Relaxed structures from a DFT study of these cases:
- interstitial H in IrAl (Pm-3m)
- a neutral Al vacancy in IrAl (Pm-3m)
- H trapped at a vacancy of Al in IrAl (Pm-3m)
- a neutral Ir vacancy in IrAl (Pm-3m)
- H trapped at a vacancy of Ir in IrAl (Pm-3m)
- H migration by the interstitial mechanism in IrAl (Pm-3m)

They can include metastable forms, forms that only their symmetry keeps from distorting, and reference structures, such as a clean host or a free molecule. Many lattices were held, and may come from another functional. Learned potentials proposed many of the starting structures, and made any amorphous part.

A supercell (54 Al, 1 H and 54 Ir atoms), relaxed in r2SCAN:
109
Lattice="8.9813 0 8.9813 0 8.9813 8.9813 -8.9813 0 8.9813" pbc="T T T"
Ir -2.984 0.004 2.994
Al -1.486 1.497 4.485
Al 1.491 1.497 4.495
Ir -5.988 0.004 5.999
Ir -2.993 0.004 5.989
Ir -2.993 2.99 5.989
Ir 0 2.997 5.987
Al -4.497 1.497 7.495
Al -1.498 1.497 7.484
Al 1.502 1.497 7.473
Al 4.484 1.497 7.473
Al -1.498 4.487 7.484
Al 1.496 4.489 7.479
Ir -0.003 0.004 8.98
Ir 2.993 0.004 8.97
Ir 5.989 0.004 8.979
Ir -5.988 3.005 8.999
Ir -2.996 2.997 8.982
Ir -0.003 2.99 8.98
Ir 2.993 2.99 8.97
Ir 5.989 2.99 8.979
Ir -0.003 5.981 8.978
Ir 2.993 5.972 8.974
Ir 0.001 8.979 8.982
Al -7.49 1.497 10.474
Al -4.486 1.497 10.474
Al -1.509 1.497 10.484
Al 1.494 1.497 10.476
Al 4.492 1.497 10.476
Al 7.495 1.497 10.484
Al -4.483 4.535 10.47
Al -1.503 4.489 10.477
Al 1.495 4.471 10.476
Al 4.492 4.471 10.476
Al 1.488 7.441 10.47
Al -1.492 7.487 10.477
Ir -0.011 0.005 11.975
Ir 2.993 0.03 11.975
H -5.986 1.497 11.98
Ir -8.965 3.005 11.975
Ir -3.012 3.005 11.975
Ir -0.011 2.99 11.975
Ir 2.993 2.965 11.975
Ir 5.998 2.99 11.975
Ir -5.989 3.187 11.974
Ir 2.993 5.892 11.975
Ir -2.988 6.004 11.975
Ir -0.007 5.972 11.975
Ir 5.994 5.972 11.975
Ir 2.993 8.788 11.974
Ir 0.016 8.971 11.975
Al -4.485 1.497 13.476
Al -1.509 1.497 13.466
Al 1.494 1.497 13.474
Al 4.492 1.497 13.474
Al -7.493 4.535 13.48
Al -4.484 4.534 13.48
Al -1.503 4.489 13.473
Al 1.495 4.471 13.473
Al 4.492 4.471 13.473
Al 7.489 4.489 13.473
Al 1.488 7.441 13.48
Al 4.498 7.441 13.48
Al -4.49 7.505 13.473
Al -1.492 7.487 13.473
Ir -0.003 0.004 14.97
Ir -5.988 3.005 14.951
Ir -2.996 2.997 14.968
Ir -0.002 2.99 14.97
Ir 2.993 2.99 14.98
Ir -5.988 6.004 14.975
Ir -2.992 5.995 14.972
Ir -0.004 5.981 14.972
Ir 2.993 5.972 14.975
Ir 5.99 5.981 14.972
Ir 8.978 5.995 14.972
Ir 0 8.979 14.968
Ir 2.993 8.971 14.951
Ir 5.986 8.979 14.968
Al -1.498 1.497 16.466
Al 1.502 1.497 16.477
Al -4.491 4.489 16.461
Al -1.498 4.487 16.466
Al 1.495 4.489 16.471
Al 4.491 4.489 16.471
Al -7.486 7.487 16.471
Al -4.49 7.487 16.471
Al -1.498 7.488 16.466
Al 1.496 7.487 16.461
Al 4.491 7.487 16.46
Al 7.484 7.489 16.466
Ir 0 2.997 17.963
Ir -2.992 5.981 17.959
Ir -0.004 5.995 17.959
Ir 2.993 6.004 17.956
Ir 5.99 5.995 17.959
Ir -5.988 8.971 17.98
Ir -2.996 8.979 17.963
Al -1.492 4.489 19.459
Al 1.488 4.535 19.451
Al -4.483 7.441 19.451
Al -1.503 7.487 19.459
Al 1.495 7.505 19.458
Al 4.491 7.505 19.458
Ir -0.007 6.004 20.956
Ir 2.993 6.084 20.956
Ir -3.012 8.971 20.956
Al -1.503 7.487 22.454
Al 1.495 7.505 22.455

A supercell (53 Al, 1 H and 54 Ir atoms), relaxed in r2SCAN:
108
Lattice="8.9813 0 8.9813 0 8.9813 8.9813 -8.9813 0 8.9813" pbc="T T T"
Al -1.432 1.496 4.492
H 2.347 1.498 5.303
Ir -3.001 0.002 5.985
Ir -0.011 3.007 5.999
Al -4.491 1.496 7.486
Al -1.489 1.496 7.474
Al 1.463 1.496 7.468
Al 4.484 1.496 7.479
Al -1.486 4.478 7.472
Al 1.488 4.485 7.481
Ir -5.992 0.003 8.976
Ir -2.995 0 8.982
Ir -0.001 0 8.994
Ir 2.989 0.004 8.978
Ir 5.987 0.001 8.983
Ir -2.995 2.993 8.982
Ir -0.001 2.993 8.994
Ir 2.989 2.989 8.978
Ir 5.987 2.992 8.983
Ir -2.993 5.987 8.984
Ir -0.001 5.989 8.984
Ir 2.992 5.986 8.983
Al -7.486 1.496 10.545
Al -4.503 1.496 10.487
Al -1.498 1.496 10.478
Al 1.496 1.496 10.48
Al 4.49 1.496 10.479
Al 7.497 1.496 10.492
Al -4.505 4.478 10.491
Al -1.498 4.493 10.478
Al 1.496 4.491 10.479
Al 4.491 4.489 10.479
Al -1.481 7.502 10.495
Al 1.494 7.495 10.489
Ir -2.982 0 11.976
Ir 0.002 0.001 11.978
Ir 2.991 0.002 11.976
Ir 5.979 0.004 11.98
Ir -5.978 3.006 11.966
Ir -2.982 2.993 11.976
Ir 0.002 2.992 11.978
Ir 2.991 2.991 11.976
Ir 5.979 2.989 11.98
Ir -2.993 5.989 11.975
Ir 0.001 5.978 11.978
Ir 2.99 5.978 11.98
Ir 5.988 5.986 11.975
Ir -0.006 8.976 11.971
Al -4.505 1.496 13.44
Al -1.496 1.496 13.472
Al 1.496 1.496 13.473
Al 4.494 1.496 13.474
Al -7.503 4.444 13.457
Al -4.496 4.486 13.465
Al -1.497 4.49 13.473
Al 1.497 4.494 13.474
Al 4.49 4.491 13.473
Al 7.494 4.479 13.471
Al -4.491 7.483 13.473
Al -1.488 7.495 13.471
Al 1.479 7.53 13.456
Al 4.486 7.489 13.465
Ir -6.014 3 14.943
Ir 2.967 8.974 14.943
Ir -2.998 0.004 14.965
Ir -0.001 0.002 14.968
Ir -2.998 2.989 14.965
Ir -0.001 2.991 14.968
Ir 2.991 2.995 14.968
Ir 5.98 2.991 14.966
Ir -5.988 5.978 14.97
Ir -2.994 5.986 14.969
Ir 0.002 5.978 14.966
Ir 2.993 5.996 14.97
Ir 5.988 5.988 14.969
Ir -5.99 8.979 14.968
Ir -0.011 8.968 14.98
Al -1.498 1.496 16.467
Al 1.496 1.496 16.47
Al -4.494 4.483 16.464
Al -1.497 4.489 16.468
Al 1.496 4.491 16.467
Al 4.491 4.491 16.468
Al -7.485 7.483 16.467
Al -4.491 7.483 16.468
Al -1.486 7.497 16.453
Al 1.488 7.489 16.462
Al 4.488 7.491 16.464
Al 7.484 7.485 16.468
Ir 0.004 0.004 17.956
Ir 0.004 2.989 17.956
Ir 2.989 2.99 17.957
Ir -2.993 5.987 17.965
Ir -0.001 5.986 17.965
Ir 2.992 5.988 17.965
Al -1.481 4.472 19.477
Al 1.494 4.479 19.47
Al -4.505 7.496 19.473
Al -1.498 7.481 19.459
Al 1.496 7.484 19.46
Al 4.491 7.485 19.461
Ir -5.978 8.968 20.947
Ir -0.006 2.999 20.952
Ir 0.001 5.996 20.959
Ir 2.99 5.996 20.961
Al -1.497 7.484 22.455
Al 1.497 7.481 22.455
Ir 0.002 5.996 23.948

A supercell (54 Al, 1 H and 53 Ir atoms), relaxed in r2SCAN:
108
Lattice="8.9813 0 8.9813 0 8.9813 8.9813 -8.9813 0 8.9813" pbc="T T T"
Ir 0 0 3.014
Al -1.493 1.492 4.481
Al 1.493 1.492 4.481
Ir -2.992 0 5.984
Ir 0 0 6.007
Ir 2.992 0 5.984
Ir -2.992 2.992 5.985
Ir 0 2.992 5.984
Ir 2.992 2.992 5.985
Al -4.487 1.494 7.486
Al -1.492 1.492 7.487
Al 1.493 1.492 7.487
Al 4.487 1.494 7.486
Al -1.495 4.487 7.485
Al 1.495 4.487 7.485
Ir -5.966 -0.001 8.973
Ir -2.974 0 8.982
Ir 0 0 8.997
Ir 2.975 0 8.982
Ir 5.966 0 8.973
Ir -5.98 3.001 8.986
Ir -2.992 2.992 8.982
Ir 0 2.974 8.982
Ir 2.993 2.992 8.982
Ir 5.981 3.001 8.986
Ir -3.001 5.98 8.986
Ir 0 5.966 8.973
Ir 3.001 5.98 8.986
Al -7.567 1.414 10.389
Al 7.567 1.414 10.389
Al -1.414 7.567 10.389
Al 1.415 7.567 10.389
Al -4.495 1.492 10.475
Al -1.493 1.493 10.48
Al 1.493 1.493 10.48
Al 4.495 1.492 10.475
Al -4.49 4.49 10.481
Al -1.492 4.495 10.475
Al 1.492 4.495 10.475
Al 4.491 4.49 10.481
Ir -5.991 0 11.965
Ir -2.992 0 11.975
Ir 0 0 11.999
Ir 2.993 0 11.975
Ir 5.991 0 11.965
Ir -5.997 2.984 11.963
Ir -2.994 2.994 11.972
Ir 0 2.992 11.975
Ir 2.994 2.994 11.972
Ir 5.997 2.984 11.963
Ir -2.984 5.996 11.963
Ir 0 5.99 11.966
Ir 2.985 5.996 11.963
Al -4.496 1.493 13.467
Al -1.504 1.504 13.475
Al 1.505 1.504 13.475
Al 4.496 1.493 13.467
Al -7.488 4.485 13.467
Al -4.49 4.49 13.463
Al -1.493 4.495 13.467
Al 1.494 4.496 13.467
Al 4.491 4.49 13.463
Al 7.488 4.485 13.467
Al -4.485 7.487 13.467
Al -1.493 7.488 13.463
Al 1.493 7.488 13.463
Al 4.486 7.488 13.467
Ir -2.989 0 14.969
Ir 0 0 14.969
Ir 2.99 0 14.969
Ir -2.993 2.993 14.971
Ir 0 2.989 14.969
Ir 2.993 2.993 14.971
Ir -5.988 5.988 14.971
Ir -2.992 5.989 14.967
Ir 0 5.989 14.966
Ir 2.992 5.989 14.967
Ir 5.988 5.988 14.971
Al -1.492 1.492 16.527
Al 1.492 1.491 16.527
Al -4.49 4.49 16.467
Al -1.494 4.494 16.467
Al 1.495 4.494 16.467
Al 4.491 4.49 16.467
Al -7.489 7.489 16.527
Al -4.487 7.486 16.467
Al -1.492 7.488 16.468
Al 1.493 7.488 16.468
Al 4.487 7.486 16.467
Al 7.489 7.489 16.526
Ir 0 3.015 17.954
Ir -2.992 5.989 17.963
Ir 0 6.006 17.963
Ir 2.993 5.989 17.963
Al -1.492 4.486 19.456
Al 1.493 4.486 19.456
Al -4.495 7.489 19.456
Al -1.493 7.488 19.462
Al 1.493 7.488 19.462
Al 4.495 7.489 19.456
Ir 0 2.99 20.947
Ir -2.994 5.987 20.954
Ir 0 5.988 20.957
Ir 2.994 5.987 20.954
Al -1.504 7.477 22.456
Al 1.505 7.477 22.456
Ir 0 5.992 23.95
H 0 8.98 25.598
